Relaxed surfaces of LuZrF7 (P21)

Miller indices refer to the conventional cell with roughly a = 6.0 Å, b = 5.6 Å, c = 8.1 Å, beta = 102.5°. A slab's termination, or an adsorbate's site, needn't be the most stable one. Unless it was free, the lattice is the bulk crystal's, which may come from another functional.

A (001) slab (14 F, 2 Lu and 2 Zr atoms), relaxed in r2SCAN:
18
Lattice="5.7159 0 0 0 5.9593 0 0 0 23.5707" pbc="T T F"
F 1.355 2.428 7.557
F 2.996 0.939 9.423
Zr 1.446 2.307 9.444
F 0.052 0.796 9.471
F 2.893 3.78 9.564
F 0.052 3.821 9.707
Lu 4.253 5.312 10.428
F 1.502 2.155 11.522
F 2.462 5.641 11.596
F 5.32 0.318 11.974
F 4.36 3.804 12.048
Lu 1.395 0.648 13.143
F 2.91 2.138 13.864
F 0.035 2.179 14.007
Zr 4.304 3.652 14.126
F 0.138 5.02 14.148
F 2.91 5.163 14.1
F 4.213 3.531 16.014

A (001) slab with CO added as an adsorbate (1 C, 14 F, 2 Lu, 1 O and 2 Zr atoms), relaxed in r2SCAN with the first 11 atoms held:
20
Lattice="5.7159 0 0 0 5.9593 0 0 0 23.5707" pbc="T T F"
F 1.355 2.428 6.307
F 0.052 0.796 8.221
F 2.996 0.939 8.173
Zr 1.446 2.307 8.194
F 2.893 3.78 8.314
F 0.052 3.821 8.457
Lu 4.253 5.312 9.178
F 1.502 2.155 10.272
F 2.462 5.641 10.346
F 5.32 0.318 10.724
F 4.36 3.804 10.798
Lu 1.395 0.642 11.916
F 2.943 2.128 12.552
F 0.033 2.197 12.71
Zr 4.305 3.638 12.846
F 2.924 5.137 12.836
F 0.137 4.983 12.89
C 1.526 0.79 14.673
F 4.186 3.467 14.749
O 1.602 0.822 15.792
